Relaxed structures: P63/mmc MoTe2(0001) on Fm-3m CaTe(100)

9 cells of MoTe2(0001) on 5 of CaTe(100), with [1-100] along [001]; the film is strained by +3.5% and −0.4% in the plane and −1.1% along its normal. The learned potential PET-MAD placed the film on the substrate, for up to three pairs of terminations. DFT then relaxed up to 6 Å on each side of the interface, with the rest of the substrate held and the rest of the film rigid, and the same atoms of each slab alone.

The interface (30 Ca, 36 Mo and 102 Te atoms), relaxed in r2SCAN+rVV10:
168
Lattice="4.497 4.497 0 -13.491 8.994 0 0 0 57.6" pbc="T T F"
Te -4.494 4.496 6.83
Te 0.003 4.496 6.83
Te -13.488 8.993 6.83
Te -8.991 8.993 6.83
Te -4.494 8.993 6.83
Ca -2.244 2.248 6.994
Ca -6.741 6.745 6.994
Ca -2.244 6.745 6.994
Ca -11.238 11.242 6.994
Ca -6.741 11.242 6.994
Ca -4.49 4.5 10.035
Ca 0.007 4.5 10.035
Ca -13.484 8.997 10.035
Ca -8.987 8.997 10.035
Ca -4.49 8.997 10.035
Te -2.246 2.25 10.087
Te 2.251 2.25 10.087
Te -6.743 6.747 10.087
Te -2.246 6.747 10.087
Te -6.743 11.244 10.087
Te 0 0 13.24
Ca -2.248 2.249 13.24
Ca 2.248 2.248 13.24
Te -4.497 4.497 13.24
Te 0 4.497 13.24
Ca -6.745 6.746 13.24
Ca -2.248 6.746 13.24
Te -8.994 8.994 13.24
Te -4.497 8.994 13.24
Ca -6.745 11.243 13.24
Ca 0 0 16.42
Te -2.248 2.249 16.42
Te 2.248 2.248 16.42
Ca -4.497 4.497 16.42
Ca 0 4.497 16.42
Te -6.745 6.746 16.42
Te -2.248 6.746 16.42
Ca -8.994 8.994 16.42
Ca -4.497 8.994 16.42
Te -6.745 11.243 16.42
Te 0.008 0.009 19.579
Ca -2.253 2.245 19.601
Ca 2.257 2.257 19.597
Te -4.494 4.5 19.581
Te -0.005 4.493 19.581
Ca -6.742 6.75 19.598
Ca -2.246 6.749 19.598
Te -8.999 8.989 19.58
Te -4.494 8.998 19.581
Ca -6.751 11.238 19.601
Ca 0.025 0.027 22.689
Ca -4.493 4.508 22.693
Ca -0.014 4.48 22.694
Ca -9.015 8.976 22.691
Ca -4.484 9.002 22.692
Te -2.267 2.234 22.796
Te 2.278 2.278 22.778
Te -6.735 6.76 22.782
Te -2.238 6.753 22.783
Te -6.766 11.221 22.797
Te 1.069 1.136 26.361
Te -1.376 3.685 26.38
Te 2.092 4.65 26.369
Te -7.415 5.136 26.362
Te -3.923 6.143 26.363
Te -0.39 7.175 26.376
Te -9.87 7.684 26.381
Te -6.384 8.667 26.376
Te -8.904 11.156 26.372
Mo -0.92 1.648 28.139
Mo 2.571 2.635 28.135
Mo -3.404 4.155 28.148
Mo -5.923 6.638 28.136
Mo -2.419 7.632 28.135
Mo -11.905 8.14 28.14
Mo -4.904 10.15 28.147
Mo 0.099 5.161 28.155
Mo -8.393 9.159 28.156
Te 1.088 1.155 29.911
Te -1.392 3.665 29.917
Te 2.102 4.653 29.916
Te -7.397 5.149 29.913
Te -3.909 6.16 29.913
Te -0.402 7.169 29.918
Te -9.889 7.667 29.918
Te -6.386 8.656 29.918
Te -8.903 11.163 29.917
Te -0.918 1.642 33.402
Te 2.58 2.641 33.402
Te -3.416 4.14 33.402
Te 0.082 5.139 33.402
Te -5.914 6.638 33.402
Te -2.417 7.638 33.402
Te -11.91 8.137 33.402
Te -8.413 9.137 33.402
Te -4.915 10.136 33.402
Mo 1.092 1.151 35.179
Mo -1.407 3.649 35.179
Mo 2.091 4.649 35.179
Mo -7.403 5.148 35.179
Mo -3.905 6.148 35.179
Mo -0.407 7.147 35.179
Mo -9.901 7.647 35.179
Mo -6.403 8.646 35.179
Mo -8.902 11.144 35.179
Te -0.919 1.64 36.957
Te 2.579 2.64 36.957
Te -3.417 4.139 36.957
Te 0.081 5.138 36.957
Te -5.915 6.637 36.957
Te -2.418 7.636 36.957
Te -11.911 8.136 36.957
Te -8.414 9.135 36.957
Te -4.916 10.135 36.957
Te 1.09 1.158 40.449
Te -1.408 3.656 40.449
Te 2.09 4.656 40.449
Te -7.404 5.155 40.449
Te -3.906 6.155 40.449
Te -0.409 7.154 40.449
Te -9.902 7.654 40.449
Te -6.405 8.653 40.449
Te -8.903 11.151 40.449
Mo -0.919 1.649 42.226
Mo 2.579 2.648 42.226
Mo -3.417 4.147 42.226
Mo 0.08 5.147 42.226
Mo -5.916 6.646 42.226
Mo -2.418 7.645 42.226
Mo -11.912 8.145 42.226
Mo -8.414 9.144 42.226
Mo -4.916 10.143 42.226
Te 1.092 1.158 44.001
Te -1.407 3.656 44.001
Te 2.091 4.655 44.001
Te -7.403 5.155 44.001
Te -3.905 6.154 44.001
Te -0.407 7.154 44.001
Te -9.901 7.653 44.001
Te -6.403 8.653 44.001
Te -8.902 11.151 44.001
Te -0.941 1.622 47.394
Te 2.556 2.621 47.394
Te -3.44 4.12 47.394
Te 0.058 5.119 47.394
Te -5.938 6.618 47.394
Te -2.44 7.618 47.394
Te -11.934 8.117 47.394
Te -8.436 9.117 47.394
Te -4.939 10.116 47.394
Mo 1.07 1.135 49.167
Mo -1.429 3.633 49.167
Mo 2.069 4.632 49.167
Mo -7.425 5.132 49.167
Mo -3.927 6.131 49.167
Mo -0.429 7.13 49.167
Mo -9.923 7.63 49.167
Mo -6.426 8.63 49.167
Mo -8.924 11.128 49.167
Te -0.939 1.621 50.94
Te 2.558 2.62 50.94
Te -3.438 4.119 50.94
Te 0.06 5.119 50.94
Te -5.936 6.618 50.94
Te -2.438 7.617 50.94
Te -11.932 8.117 50.94
Te -8.434 9.116 50.94
Te -4.936 10.115 50.94

The strained slab of P63/mmc MoTe2(0001) alone (36 Mo and 72 Te atoms), relaxed in r2SCAN+rVV10:
108
Lattice="4.497 4.497 0 -13.491 8.994 0 0 0 38.4" pbc="T T F"
Te 1.104 1.175 6.968
Te -1.394 3.673 6.968
Te 2.103 4.672 6.968
Te -7.391 5.172 6.968
Te -3.893 6.171 6.968
Te -0.395 7.17 6.968
Te -9.889 7.67 6.968
Te -6.391 8.669 6.968
Te -8.889 11.168 6.968
Mo -0.908 1.665 8.741
Mo 2.59 2.664 8.741
Mo -3.406 4.163 8.741
Mo 0.092 5.163 8.741
Mo -5.904 6.662 8.741
Mo -2.407 7.661 8.741
Mo -11.9 8.161 8.741
Mo -8.403 9.16 8.741
Mo -4.905 10.159 8.741
Te 1.103 1.175 10.517
Te -1.395 3.673 10.517
Te 2.103 4.672 10.517
Te -7.391 5.172 10.517
Te -3.893 6.171 10.517
Te -0.396 7.17 10.517
Te -9.889 7.67 10.517
Te -6.392 8.669 10.517
Te -8.89 11.168 10.517
Te -0.943 1.63 13.894
Te 2.555 2.629 13.894
Te -3.441 4.128 13.894
Te 0.057 5.128 13.894
Te -5.939 6.627 13.894
Te -2.442 7.626 13.894
Te -11.935 8.126 13.894
Te -8.438 9.125 13.894
Te -4.94 10.124 13.894
Mo 1.067 1.139 15.671
Mo -1.432 3.637 15.671
Mo 2.066 4.637 15.671
Mo -7.428 5.136 15.671
Mo -3.93 6.136 15.671
Mo -0.432 7.135 15.671
Mo -9.926 7.635 15.671
Mo -6.428 8.634 15.671
Mo -8.927 11.132 15.671
Te -0.944 1.629 17.448
Te 2.554 2.628 17.448
Te -3.442 4.127 17.448
Te 0.056 5.126 17.448
Te -5.94 6.625 17.448
Te -2.443 7.625 17.448
Te -11.936 8.124 17.448
Te -8.439 9.124 17.448
Te -4.941 10.123 17.448
Te 1.065 1.146 20.94
Te -1.433 3.645 20.94
Te 2.065 4.644 20.94
Te -7.429 5.144 20.94
Te -3.931 6.143 20.94
Te -0.433 7.142 20.94
Te -9.927 7.642 20.94
Te -6.429 8.641 20.94
Te -8.928 11.14 20.94
Mo -0.944 1.637 22.718
Mo 2.554 2.637 22.718
Mo -3.442 4.136 22.718
Mo 0.056 5.135 22.718
Mo -5.941 6.634 22.718
Mo -2.443 7.633 22.718
Mo -11.936 8.133 22.718
Mo -8.439 9.132 22.718
Mo -4.941 10.132 22.718
Te 1.067 1.146 24.493
Te -1.432 3.644 24.493
Te 2.066 4.644 24.493
Te -7.428 5.143 24.493
Te -3.93 6.143 24.493
Te -0.432 7.142 24.493
Te -9.926 7.642 24.493
Te -6.428 8.641 24.493
Te -8.927 11.139 24.493
Te -0.966 1.61 27.886
Te 2.531 2.609 27.886
Te -3.465 4.108 27.886
Te 0.033 5.108 27.886
Te -5.963 6.607 27.886
Te -2.465 7.606 27.886
Te -11.959 8.106 27.886
Te -8.461 9.105 27.886
Te -4.964 10.104 27.886
Mo 1.045 1.123 29.658
Mo -1.454 3.621 29.658
Mo 2.044 4.62 29.658
Mo -7.45 5.12 29.658
Mo -3.952 6.12 29.658
Mo -0.454 7.119 29.658
Mo -9.948 7.619 29.658
Mo -6.45 8.618 29.658
Mo -8.949 11.116 29.658
Te -0.964 1.609 31.432
Te 2.534 2.609 31.432
Te -3.462 4.108 31.432
Te 0.035 5.107 31.432
Te -5.961 6.606 31.432
Te -2.463 7.605 31.432
Te -11.957 8.105 31.432
Te -8.459 9.104 31.432
Te -4.961 10.104 31.432
